Relaxed structures: P42/mnm IrO2(100) on Cmcm La3TaO7(001)

6 cells of IrO2(100) on 2 of La3TaO7(001), with [01-2] along [010]; the film is strained by +2.0% and −2.7% in the plane and +0.5% along its normal. The learned potential PET-MAD placed the film on the substrate, for up to three pairs of terminations. DFT then relaxed up to 6 Å on each side of the interface, with the rest of the substrate held and the rest of the film rigid, and the same atoms of each slab alone.

The strained slab of P42/mnm IrO2(100) alone (36 Ir and 72 O atoms), relaxed in r2SCAN+rVV10:
108
Lattice="-4.2081 6.2433 0 -9.2628 -6.2433 0 0 0 26.88" pbc="T T F"
O -9.978 -2.688 6.883
O -5.488 -2.688 6.883
O -9.837 0.434 6.883
O -5.347 0.434 6.883
O -0.856 0.434 6.883
O -5.206 3.555 6.883
Ir -9.365 -4.266 7.813
Ir -9.224 -1.145 7.812
Ir -4.734 -1.145 7.813
Ir -9.083 1.977 7.813
Ir -4.593 1.977 7.812
Ir -4.452 5.098 7.812
O -8.331 -2.751 8.62
O -12.68 0.371 8.62
O -8.19 0.371 8.62
O -3.699 0.371 8.62
O -8.049 3.493 8.62
O -3.558 3.492 8.62
O -10.503 -1.221 9.258
O -6.013 -1.221 9.258
O -10.362 1.9 9.258
O -5.871 1.9 9.258
O -1.381 1.9 9.258
O -5.73 5.022 9.258
Ir -11.511 -2.748 10.056
Ir -7.021 -2.748 10.056
Ir -11.37 0.374 10.056
Ir -6.879 0.374 10.056
Ir -2.389 0.373 10.056
Ir -6.738 3.495 10.056
O -7.978 -4.28 10.911
O -12.327 -1.159 10.911
O -7.837 -1.158 10.911
O -3.347 -1.159 10.911
O -7.696 1.963 10.911
O -3.205 1.963 10.911
O -10.143 -2.726 11.467
O -5.653 -2.726 11.467
O -10.002 0.396 11.467
O -5.512 0.396 11.467
O -1.022 0.396 11.467
O -5.371 3.518 11.467
Ir -9.337 -4.313 12.318
Ir -9.196 -1.191 12.318
Ir -4.706 -1.191 12.318
Ir -9.055 1.93 12.318
Ir -4.565 1.93 12.318
Ir -4.424 5.052 12.318
O -8.396 -2.78 13.178
O -12.745 0.342 13.178
O -8.255 0.342 13.178
O -3.764 0.342 13.178
O -8.114 3.463 13.178
O -3.623 3.463 13.178
O -10.568 -1.22 13.704
O -6.078 -1.22 13.704
O -10.427 1.902 13.704
O -5.937 1.902 13.704
O -1.447 1.902 13.704
O -5.796 5.024 13.704
Ir -11.509 -2.759 14.564
Ir -7.019 -2.759 14.564
Ir -11.368 0.363 14.564
Ir -6.878 0.363 14.564
Ir -2.387 0.363 14.564
Ir -6.737 3.484 14.564
O -7.963 -4.298 15.434
O -12.312 -1.176 15.434
O -7.822 -1.176 15.434
O -3.331 -1.176 15.434
O -7.681 1.946 15.434
O -3.19 1.946 15.434
O -10.136 -2.732 15.958
O -5.646 -2.732 15.958
O -9.995 0.39 15.958
O -5.505 0.39 15.958
O -1.014 0.39 15.958
O -5.364 3.511 15.958
Ir -9.325 -4.315 16.828
Ir -9.184 -1.194 16.828
Ir -4.694 -1.194 16.828
Ir -9.043 1.928 16.828
Ir -4.553 1.928 16.828
Ir -4.412 5.049 16.828
O -8.36 -2.779 17.677
O -12.709 0.342 17.677
O -8.219 0.342 17.677
O -3.728 0.342 17.677
O -8.078 3.464 17.677
O -3.587 3.464 17.677
O -10.538 -1.206 18.227
O -6.047 -1.206 18.227
O -10.397 1.916 18.227
O -5.906 1.916 18.227
O -1.416 1.916 18.227
O -5.765 5.037 18.227
Ir -11.542 -2.733 19.08
Ir -7.052 -2.733 19.08
Ir -11.401 0.389 19.08
Ir -6.91 0.389 19.08
Ir -2.42 0.389 19.08
Ir -6.769 3.51 19.08
O -7.653 -4.283 20.099
O -12.002 -1.161 20.099
O -7.512 -1.161 20.099
O -3.022 -1.161 20.099
O -7.371 1.961 20.099
O -2.881 1.961 20.099

The interface (36 Ir, 30 La, 142 O and 10 Ta atoms), relaxed in r2SCAN+rVV10:
218
Lattice="-4.2081 6.2433 0 -9.2628 -6.2433 0 0 0 48" pbc="T T F"
O -9.532 -3.408 7.338
O -9.265 1.31 7.328
O -2.53 1.31 7.328
O -7.004 2.835 7.338
La -13.352 -0.172 7.63
La -6.617 -0.172 7.63
Ta -8.837 3.112 7.74
Ta -2.101 3.112 7.74
O -6.568 -2.549 7.755
O -11.167 -1.118 7.763
O -4.432 -1.118 7.763
O -4.041 3.694 7.755
O -8.174 -5.349 9.428
La -8.291 -3.019 9.352
O -7.965 -0.669 9.422
O -1.229 -0.669 9.422
La -10.086 0.312 9.351
La -3.351 0.312 9.351
O -5.647 0.894 9.428
La -5.764 3.225 9.352
O -8.587 2.718 9.548
O -1.851 2.718 9.548
O -6.55 -2.727 11.193
O -11.006 -1.199 11.188
O -4.271 -1.199 11.188
O -4.023 3.517 11.193
La -6.71 -0.038 11.439
La -4.183 6.205 11.439
Ta -8.818 3.091 11.492
Ta -2.082 3.091 11.492
O -9.42 -3.518 11.691
O -9.203 1.169 11.696
O -2.468 1.169 11.696
O -6.893 2.725 11.691
La -7.574 -3.288 13.379
O -4.904 -2.717 13.379
O -7.83 -0.97 13.379
La -10.108 -0.456 13.379
La -3.373 -0.456 13.379
O -12.161 0.651 13.379
O -5.425 0.651 13.379
La -5.047 2.955 13.379
O -2.377 3.527 13.379
O -5.303 5.273 13.379
O -9.432 -3.503 15.049
O -9.212 1.186 15.049
O -2.477 1.186 15.049
O -6.905 2.741 15.049
Ta -4.631 -3.122 15.316
La -6.736 0 15.316
La 0 0 15.316
Ta -2.104 3.122 15.316
O -6.566 -2.741 15.582
O -10.994 -1.186 15.582
O -4.259 -1.185 15.582
O -4.039 3.503 15.582
O -8.168 -5.273 17.253
La -8.424 -2.955 17.253
O -8.046 -0.651 17.253
O -1.31 -0.651 17.253
La -10.098 0.456 17.253
La -3.362 0.456 17.253
O -5.641 0.97 17.253
O -8.567 2.717 17.253
O -1.831 2.717 17.253
La -5.897 3.288 17.253
O -6.566 -2.741 18.923
O -10.994 -1.186 18.923
O -4.259 -1.185 18.923
O -4.039 3.503 18.923
Ta -4.631 -3.122 19.19
La -6.736 0 19.19
La 0 0 19.19
Ta -2.104 3.122 19.19
O -9.432 -3.503 19.457
O -9.212 1.186 19.457
O -2.477 1.186 19.457
O -6.905 2.741 19.457
La -7.545 -3.324 21.123
O -4.995 -2.675 21.123
O -11.592 -2.636 21.125
O -7.817 -0.976 21.127
La -10.092 -0.476 21.104
La -3.351 -0.539 21.143
O -12.141 0.615 21.146
O -5.439 0.631 21.135
O -5.279 5.289 21.124
La -4.983 2.954 21.173
O -6.993 3.115 22.616
O -9.42 -3.632 22.741
O -9.409 1.301 22.728
O -2.673 1.305 22.656
La -6.585 -0.083 22.994
Ta -4.666 -3.061 23.109
La -0.052 0.064 23.081
Ta -2.122 3.132 23.098
O -3.927 3.799 23.34
O -6.65 -2.58 23.438
O -4.407 -1.109 23.399
O -10.502 -1.304 23.54
O -5.361 1.339 24.26
O -1.604 -0.729 24.592
La -8.684 -2.947 24.863
La -10.02 0.607 24.93
La -3.316 0.631 24.937
O -8.412 2.522 24.886
O -1.828 2.51 24.889
La -6.061 3.318 24.913
O -7.956 -5.051 24.988
O -8.105 -0.846 26.278
O -5.006 0.646 27.114
O -9.918 -2.502 27.186
O -5.319 -2.431 27.211
O -4.991 3.786 27.156
O -0.779 0.658 27.262
O -9.96 0.685 27.378
Ir -8.953 -0.935 27.947
Ir -9.173 -4.07 28.126
Ir -4.507 -0.918 28.146
Ir -8.905 2.216 28.099
Ir -4.3 2.218 28.121
Ir -4.231 5.344 28.118
O -8.107 -2.518 28.819
O -8.001 0.593 28.824
O -3.48 0.595 28.943
O -7.84 3.72 28.905
O -3.329 3.744 28.913
O -12.508 0.6 28.952
O -10.459 -4.093 29.541
O -10.272 -0.988 29.501
O -5.846 -0.997 29.52
O -5.717 2.105 29.452
O -5.522 5.244 29.537
O -10.143 2.141 29.563
Ir -11.275 -2.494 30.339
Ir -6.824 -2.514 30.323
Ir -11.142 0.592 30.328
Ir -6.687 0.6 30.302
Ir -6.516 3.712 30.324
Ir -2.162 0.603 30.358
O -7.768 -4.055 31.178
O -12.093 -0.925 31.198
O -7.639 -0.925 31.173
O -3.117 -0.938 31.197
O -7.489 2.191 31.171
O -2.977 2.2 31.195
O -9.915 -2.493 31.746
O -5.459 -2.495 31.746
O -9.78 0.624 31.734
O -5.308 0.625 31.724
O -5.148 3.738 31.731
O -0.795 0.625 31.751
Ir -9.117 -4.084 32.594
Ir -8.978 -0.961 32.594
Ir -4.495 -0.963 32.587
Ir -8.841 2.16 32.587
Ir -4.351 2.157 32.588
Ir -4.205 5.279 32.593
O -8.181 -2.551 33.45
O -12.53 0.57 33.45
O -8.039 0.57 33.45
O -3.549 0.57 33.45
O -7.898 3.692 33.45
O -3.408 3.692 33.45
O -10.494 -4.113 33.976
O -10.353 -0.991 33.976
O -5.863 -0.991 33.976
O -10.212 2.131 33.976
O -5.722 2.131 33.976
O -5.58 5.252 33.976
Ir -11.294 -2.53 34.835
Ir -6.804 -2.53 34.835
Ir -11.153 0.591 34.835
Ir -6.663 0.591 34.835
Ir -2.172 0.591 34.835
Ir -6.521 3.713 34.835
O -7.747 -4.069 35.706
O -12.097 -0.947 35.706
O -7.606 -0.947 35.706
O -3.116 -0.948 35.706
O -7.465 2.174 35.706
O -2.975 2.174 35.706
O -9.921 -2.503 36.23
O -5.43 -2.503 36.23
O -9.78 0.618 36.23
O -5.289 0.618 36.23
O -0.799 0.618 36.23
O -5.148 3.74 36.23
Ir -9.11 -4.087 37.1
Ir -8.969 -0.965 37.1
Ir -4.479 -0.965 37.1
Ir -8.828 2.157 37.1
Ir -4.338 2.157 37.1
Ir -4.197 5.278 37.1
O -8.145 -2.551 37.949
O -12.494 0.571 37.949
O -8.003 0.571 37.949
O -3.513 0.571 37.949
O -7.862 3.693 37.949
O -3.372 3.693 37.949
O -10.463 -4.099 38.498
O -10.322 -0.977 38.498
O -5.832 -0.977 38.498
O -10.181 2.144 38.498
O -5.691 2.144 38.498
O -5.55 5.266 38.498
Ir -11.327 -2.504 39.352
Ir -6.836 -2.504 39.352
Ir -11.185 0.617 39.352
Ir -6.695 0.617 39.352
Ir -2.205 0.617 39.352
Ir -6.554 3.739 39.352
O -7.438 -4.054 40.371
O -11.787 -0.932 40.371
O -7.297 -0.932 40.371
O -2.806 -0.932 40.371
O -7.156 2.189 40.371
O -2.665 2.189 40.371
